Relaxed structures: P63/m Nb3Se4(10-10) on Im-3m W(100)

3 cells of Nb3Se4(10-10) on 10 of W(100), with [0001] along [03-1]; the film is strained by −0.7% and −4.0% in the plane and +2.2% along its normal. The learned potential PET-MAD placed the film on the substrate, for up to three pairs of terminations. DFT then relaxed up to 6 Å on each side of the interface, with the rest of the substrate held and the rest of the film rigid, and the same atoms of each slab alone.

The interface (36 Nb, 48 Se and 80 W atoms), relaxed in r2SCAN+rVV10:
164
Lattice="3.1589 9.4765 0 -9.4765 3.1589 0 0 0 43.2" pbc="T T F"
W -4.732 1.579 7.204
W -1.573 1.579 7.204
W -7.891 4.738 7.204
W -4.732 4.738 7.204
W -1.573 4.738 7.204
W -7.891 7.897 7.204
W -4.732 7.897 7.204
W -1.573 7.897 7.204
W 1.586 7.897 7.204
W -4.732 11.056 7.204
W -9.474 3.159 8.599
W -6.315 3.159 8.599
W -3.156 3.159 8.599
W 0.002 3.159 8.599
W -6.315 6.318 8.599
W -3.156 6.318 8.599
W 0.002 6.318 8.599
W -6.315 9.477 8.599
W -3.156 9.477 8.599
W 0.002 9.477 8.599
W -4.738 1.58 10.249
W -1.579 1.579 10.249
W -7.897 4.738 10.249
W -4.738 4.738 10.249
W -1.579 4.738 10.249
W 1.58 4.738 10.249
W -4.738 7.897 10.249
W -1.579 7.897 10.249
W 1.58 7.897 10.249
W -4.738 11.056 10.249
W 0 0 11.793
W -6.318 3.159 11.793
W -3.159 3.159 11.793
W 0 3.159 11.793
W -6.318 6.318 11.793
W -3.159 6.318 11.793
W 0 6.318 11.793
W -6.318 9.476 11.793
W -3.159 9.477 11.793
W 0 9.476 11.793
W -1.581 1.57 13.386
W -7.905 4.735 13.382
W -4.737 4.729 13.376
W -1.571 4.731 13.383
W 1.574 4.748 13.365
W -4.738 7.903 13.377
W -1.575 7.897 13.386
W 1.576 7.9 13.392
W -4.742 11.063 13.387
W -1.578 11.05 13.405
W -6.32 3.146 14.941
W -3.156 3.147 14.938
W -0.006 3.159 14.945
W -6.327 6.317 14.92
W -3.161 6.31 14.92
W -6.324 9.492 14.941
W -3.152 9.475 14.942
W 0.006 6.324 14.957
W -0.004 9.485 14.991
W 3.153 9.475 14.968
W -7.895 4.746 16.528
W -4.734 4.71 16.517
W -1.561 4.721 16.528
W 1.584 4.753 16.501
W -4.753 7.91 16.494
W -1.589 7.882 16.538
W -1.574 1.58 16.566
W 1.566 7.907 16.581
W -4.7 11.055 16.576
W -1.581 11.053 16.625
W -3.112 3.172 18.034
W -6.413 3.351 18.029
W -6.194 6.28 18.006
W -3.309 6.349 17.963
W -6.254 9.521 18.04
W 0.063 3.151 18.077
W -0.029 6.267 18.143
W -3.117 9.302 18.058
W -6.216 12.598 18.094
W -0.066 9.446 18.215
Nb -7.778 7.928 19.515
Nb -1.461 1.644 19.667
Nb 1.572 7.882 19.685
Se -2.152 5.805 20.036
Se -1.76 9.031 20.196
Se -3.717 2.764 20.495
Se 0.413 3.01 20.881
Se 2.755 9.39 21.341
Se 1.86 6.168 21.612
Nb -1.805 4.012 21.736
Nb -0.64 7.02 21.687
Nb 0.128 9.925 21.667
Se -3.963 4.612 23.281
Se -2.891 7.733 23.261
Se -1.872 10.873 23.287
Se -1.696 2.059 23.64
Se -0.599 5.214 23.696
Se 0.451 8.364 23.733
Se -7.41 3.99 23.819
Se -6.365 7.118 23.835
Se -5.283 10.307 23.858
Nb 0.787 2.987 24.223
Nb 1.876 6.158 24.233
Nb 2.905 9.328 24.204
Nb -5.086 3.205 25.117
Nb -4.028 6.366 25.131
Nb -2.984 9.505 25.129
Nb -2.442 4.061 25.35
Nb -1.389 7.22 25.35
Nb -0.336 10.379 25.35
Nb -8.324 4.279 26.291
Nb -7.271 7.438 26.291
Nb -6.218 10.597 26.291
Se -0.125 3.302 26.645
Se 0.928 6.461 26.645
Se 1.981 9.62 26.645
Se -5.863 5.217 26.735
Se -4.81 8.376 26.735
Se -3.757 11.535 26.735
Se -3.581 2.683 27.203
Se -2.528 5.841 27.203
Se -1.475 9 27.203
Nb -5.779 3.424 28.751
Nb -4.726 6.582 28.751
Nb -3.673 9.741 28.751
Se -8.221 4.267 29.139
Se -7.168 7.426 29.139
Se -6.116 10.585 29.139
Se -4.047 4.597 30.239
Se -2.994 7.756 30.239
Se -1.941 10.914 30.239
Nb -6.488 5.442 30.629
Nb -5.435 8.601 30.629
Nb -4.382 11.76 30.629
Se 0.848 2.993 32.268
Se 1.901 6.152 32.268
Se 2.954 9.311 32.268
Se -2.542 2.364 32.579
Se -6.325 3.627 32.623
Se -1.489 5.522 32.579
Se -5.272 6.786 32.623
Se -0.436 8.681 32.579
Se -4.219 9.945 32.623
Nb -3.853 4.556 32.976
Nb -2.801 7.715 32.976
Nb -1.748 10.874 32.976
Nb -0.282 1.613 34.126
Nb 0.771 4.771 34.126
Nb 1.824 7.93 34.126
Nb -7.028 5.616 34.249
Nb -5.975 8.775 34.249
Nb -4.922 11.934 34.249
Nb -3.365 2.645 34.969
Nb -2.312 5.804 34.969
Nb -1.259 8.962 34.969
Se -4.616 4.814 35.514
Se -3.563 7.973 35.514
Se -2.51 11.132 35.514
Se -1.058 3.627 35.784
Se -0.005 6.786 35.784
Se 1.048 9.945 35.784
Se -8.149 4.236 36.079
Se -7.096 7.395 36.079
Se -6.043 10.554 36.079

The strained slab of P63/m Nb3Se4(10-10) alone (36 Nb and 48 Se atoms), relaxed in r2SCAN+rVV10:
84
Lattice="3.1589 9.4765 0 -9.4765 3.1589 0 0 0 30.24" pbc="T T F"
Nb -1.098 1.851 7.05
Nb -0.045 5.01 7.05
Nb 1.008 8.169 7.05
Se -3.464 2.64 7.174
Se -2.411 5.799 7.174
Se -1.358 8.958 7.174
Se 0.735 2.995 8.402
Se 1.788 6.154 8.402
Se 2.841 9.313 8.402
Nb -1.773 3.831 8.739
Nb -0.72 6.99 8.739
Nb 0.333 10.149 8.739
Se -3.945 4.557 10.354
Se -2.892 7.716 10.354
Se -1.839 10.875 10.354
Se -1.648 2.034 10.814
Se -0.595 5.193 10.814
Se 0.458 8.352 10.814
Se -7.397 3.953 10.914
Se -6.345 7.112 10.914
Se -5.292 10.271 10.914
Nb 0.808 2.973 11.29
Nb 1.861 6.132 11.29
Nb 2.914 9.291 11.29
Nb -5.077 3.179 12.196
Nb -4.024 6.338 12.196
Nb -2.971 9.497 12.196
Nb -2.416 4.04 12.429
Nb -1.363 7.199 12.429
Nb -0.31 10.358 12.429
Nb -8.298 4.258 13.37
Nb -7.245 7.417 13.37
Nb -6.192 10.576 13.37
Se -0.099 3.281 13.724
Se 0.954 6.44 13.724
Se 2.007 9.599 13.724
Se -5.837 5.196 13.814
Se -4.784 8.355 13.814
Se -3.731 11.514 13.814
Se -3.554 2.662 14.282
Se -2.501 5.821 14.282
Se -1.448 8.979 14.282
Nb -5.753 3.403 15.83
Nb -4.7 6.562 15.83
Nb -3.647 9.72 15.83
Se -8.195 4.246 16.219
Se -7.142 7.405 16.219
Se -6.089 10.564 16.219
Se -4.02 4.576 17.318
Se -2.967 7.735 17.318
Se -1.915 10.894 17.318
Nb -6.462 5.422 17.708
Nb -5.409 8.58 17.708
Nb -4.356 11.739 17.708
Se 0.874 2.972 19.347
Se 1.927 6.131 19.347
Se 2.98 9.29 19.347
Se -2.516 2.343 19.658
Se -6.299 3.606 19.702
Se -1.463 5.502 19.658
Se -5.246 6.765 19.702
Se -0.41 8.66 19.658
Se -4.193 9.924 19.702
Nb -3.827 4.535 20.055
Nb -2.774 7.694 20.055
Nb -1.721 10.853 20.055
Nb -0.256 1.592 21.205
Nb 0.797 4.751 21.205
Nb 1.85 7.909 21.205
Nb -7.002 5.596 21.328
Nb -5.949 8.754 21.328
Nb -4.896 11.913 21.328
Nb -3.339 2.624 22.048
Nb -2.286 5.783 22.048
Nb -1.233 8.942 22.048
Se -4.59 4.794 22.593
Se -3.537 7.952 22.593
Se -2.484 11.111 22.593
Se -1.032 3.606 22.863
Se 0.021 6.765 22.863
Se 1.074 9.924 22.863
Se -8.123 4.215 23.158
Se -7.07 7.374 23.158
Se -6.017 10.533 23.158

The interface (36 Nb, 48 Se and 80 W atoms), relaxed in r2SCAN+rVV10:
164
Lattice="3.1589 9.4765 0 -9.4765 3.1589 0 0 0 43.2" pbc="T T F"
W -4.732 1.579 7.165
W -1.573 1.579 7.165
W -7.891 4.738 7.165
W -4.732 4.738 7.165
W -1.573 4.738 7.165
W -7.891 7.897 7.165
W -4.732 7.897 7.165
W -1.573 7.897 7.165
W 1.586 7.897 7.165
W -4.732 11.056 7.165
W -9.474 3.159 8.56
W -6.315 3.159 8.56
W -3.156 3.159 8.56
W 0.002 3.159 8.56
W -6.315 6.318 8.56
W -3.156 6.318 8.56
W 0.002 6.318 8.56
W -6.315 9.477 8.56
W -3.156 9.477 8.56
W 0.002 9.477 8.56
W -4.738 1.58 10.211
W -1.579 1.579 10.211
W -7.897 4.738 10.211
W -4.738 4.738 10.211
W -1.579 4.738 10.211
W 1.58 4.738 10.211
W -4.738 7.897 10.211
W -1.579 7.897 10.211
W 1.58 7.897 10.211
W -4.738 11.056 10.211
W 0 0 11.755
W -6.318 3.159 11.755
W -3.159 3.159 11.755
W 0 3.159 11.755
W -6.318 6.318 11.755
W -3.159 6.318 11.755
W 0 6.318 11.755
W -6.318 9.476 11.755
W -3.159 9.477 11.755
W 0 9.476 11.755
W -1.573 1.579 13.338
W -1.576 4.741 13.349
W -1.589 11.056 13.344
W -7.892 4.745 13.358
W -4.739 4.746 13.353
W -7.891 7.901 13.363
W -4.74 7.897 13.362
W -1.581 7.894 13.353
W 1.583 7.892 13.35
W -4.74 11.056 13.359
W -9.462 3.17 14.896
W -6.326 3.153 14.903
W -3.162 3.16 14.851
W 0.011 3.173 14.894
W -6.318 6.324 14.92
W -3.161 6.315 14.906
W 0.004 6.323 14.922
W -6.314 9.476 14.925
W -3.171 9.468 14.902
W -0.004 9.478 14.854
W -1.58 1.592 16.465
W -4.753 4.729 16.517
W -1.58 4.743 16.521
W -7.885 4.77 16.539
W -1.588 7.896 16.53
W 1.598 7.921 16.5
W -4.74 11.043 16.548
W -1.598 11.037 16.49
W 1.58 4.74 16.552
W -4.723 7.898 16.563
W -3.188 3.149 17.815
W 0.001 9.462 17.841
W -6.403 3.12 18.039
W 0.041 3.149 17.982
W -9.409 3.245 17.988
W -3.181 6.282 18
W -3.261 9.504 18.023
W -6.245 6.389 18.11
W 0.125 6.398 18.067
W -6.396 9.456 18.138
Se -1.607 6.429 20.053
Se -2.668 3.192 20.193
Se 1.659 6.987 20.2
Se -0.637 9.532 20.206
Se -0.489 0.649 20.341
Se 0.652 3.839 20.326
Se -5.083 5.797 20.339
Se -4.009 8.853 20.421
Se -5.955 2.563 20.453
Nb -7.515 4.715 20.52
Nb -5.275 11.171 20.509
Nb -6.387 7.967 20.802
Nb -2.711 5 21.906
Nb -3.788 1.811 21.991
Nb -0.022 5.818 22.046
Nb -1.685 8.105 21.973
Nb -1.07 2.635 22.077
Nb 1.007 8.958 22.087
Nb -6.947 2.888 22.789
Nb -5.901 6.078 22.866
Nb -4.879 9.165 22.883
Se -8.206 5.044 23.105
Se -6.101 11.371 23.057
Se -7.213 8.221 23.284
Se -4.568 3.86 23.436
Se -3.519 6.981 23.46
Se -2.482 10.15 23.456
Se -1.15 4.439 23.908
Se -0.088 7.567 23.942
Se -2.165 1.263 23.963
Nb -4.47 2.038 25.429
Nb -3.417 5.197 25.429
Nb -2.364 8.356 25.429
Se -6.912 2.882 25.818
Se -5.859 6.041 25.818
Se -4.806 9.199 25.818
Se -2.737 3.212 26.917
Se -1.684 6.37 26.917
Se -0.631 9.529 26.917
Nb -5.178 4.057 27.307
Nb -4.125 7.216 27.307
Nb -3.073 10.375 27.307
Se -7.385 4.797 28.857
Se -6.332 7.956 28.857
Se -5.279 11.115 28.857
Se -5.098 2.262 29.32
Se -4.045 5.421 29.32
Se -2.992 8.58 29.32
Se -1.36 1.021 29.412
Se -0.307 4.179 29.412
Se 0.746 7.338 29.412
Nb -2.637 3.205 29.767
Nb -1.584 6.364 29.767
Nb -0.531 9.522 29.767
Nb -8.518 3.419 30.708
Nb -7.465 6.578 30.708
Nb -6.412 9.737 30.708
Nb -5.855 4.283 30.925
Nb -4.802 7.441 30.925
Nb -3.749 10.6 30.925
Nb -2.269 1.331 31.853
Nb -1.216 4.49 31.853
Nb -0.163 7.649 31.853
Se -3.55 3.512 32.208
Se -2.497 6.671 32.208
Se -1.444 9.83 32.208
Se 0.189 2.268 32.309
Se 1.242 5.426 32.309
Se 2.295 8.585 32.309
Se -6.987 2.906 32.775
Se -5.934 6.064 32.775
Se -4.881 9.223 32.775
Nb -9.17 3.635 34.333
Nb -8.117 6.794 34.333
Nb -7.064 9.953 34.333
Se -2.201 1.305 34.702
Se -1.148 4.464 34.702
Se -0.095 7.623 34.702
Se -7.465 4.821 35.907
Se -6.412 7.98 35.907
Se -5.359 11.138 35.907
Nb -0.347 2.444 36.055
Nb 0.706 5.602 36.055
Nb 1.759 8.761 36.055

The strained slab of P63/m Nb3Se4(10-10) alone (36 Nb and 48 Se atoms), relaxed in r2SCAN+rVV10:
84
Lattice="3.1589 9.4765 0 -9.4765 3.1589 0 0 0 30.24" pbc="T T F"
Se -2.761 3.236 7.051
Se -1.708 6.395 7.051
Se -0.655 9.554 7.051
Se -0.432 0.705 7.342
Se 0.621 3.864 7.342
Se 1.674 7.023 7.342
Se -6.354 2.679 7.622
Se -5.301 5.838 7.622
Se -4.248 8.997 7.622
Nb -7.607 4.852 8.163
Nb -6.554 8.011 8.163
Nb -5.501 11.17 8.163
Nb -3.971 1.884 8.882
Nb -2.918 5.043 8.882
Nb -1.865 8.202 8.882
Nb -1.166 2.703 8.993
Nb -0.113 5.862 8.993
Nb 0.94 9.021 8.993
Nb -7.145 2.946 10.158
Nb -6.092 6.105 10.158
Nb -5.039 9.263 10.158
Se -4.669 3.873 10.524
Se -3.616 7.031 10.524
Se -2.563 10.19 10.524
Se -8.442 5.133 10.588
Se -7.39 8.292 10.588
Se -6.337 11.451 10.588
Se -2.38 1.353 10.852
Se -1.327 4.511 10.852
Se -0.274 7.67 10.852
Nb -4.482 2.049 12.533
Nb -3.429 5.208 12.533
Nb -2.376 8.367 12.533
Se -6.924 2.893 12.921
Se -5.871 6.051 12.921
Se -4.818 9.21 12.921
Se -2.749 3.222 14.021
Se -1.697 6.381 14.021
Se -0.644 9.54 14.021
Nb -5.191 4.068 14.411
Nb -4.138 7.227 14.411
Nb -3.085 10.386 14.411
Se -7.397 4.808 15.961
Se -6.344 7.967 15.961
Se -5.291 11.126 15.961
Se -5.11 2.273 16.424
Se -4.057 5.432 16.424
Se -3.004 8.591 16.424
Se -1.372 1.031 16.516
Se -0.319 4.19 16.516
Se 0.734 7.349 16.516
Nb -2.649 3.216 16.871
Nb -1.596 6.374 16.871
Nb -0.543 9.533 16.871
Nb -8.53 3.43 17.812
Nb -7.477 6.589 17.812
Nb -6.424 9.748 17.812
Nb -5.867 4.293 18.029
Nb -4.814 7.452 18.029
Nb -3.761 10.611 18.029
Nb -2.281 1.342 18.956
Nb -1.228 4.501 18.956
Nb -0.175 7.659 18.956
Se -3.562 3.523 19.312
Se -2.509 6.682 19.312
Se -1.456 9.841 19.312
Se 0.177 2.278 19.413
Se 1.23 5.437 19.413
Se 2.283 8.596 19.413
Se -6.999 2.916 19.879
Se -5.946 6.075 19.879
Se -4.893 9.234 19.879
Nb -9.183 3.646 21.437
Nb -8.13 6.804 21.437
Nb -7.077 9.963 21.437
Se -2.213 1.316 21.805
Se -1.16 4.475 21.805
Se -0.107 7.633 21.805
Se -7.477 4.832 23.011
Se -6.424 7.99 23.011
Se -5.372 11.149 23.011
Nb -0.359 2.454 23.159
Nb 0.694 5.613 23.159
Nb 1.747 8.772 23.159
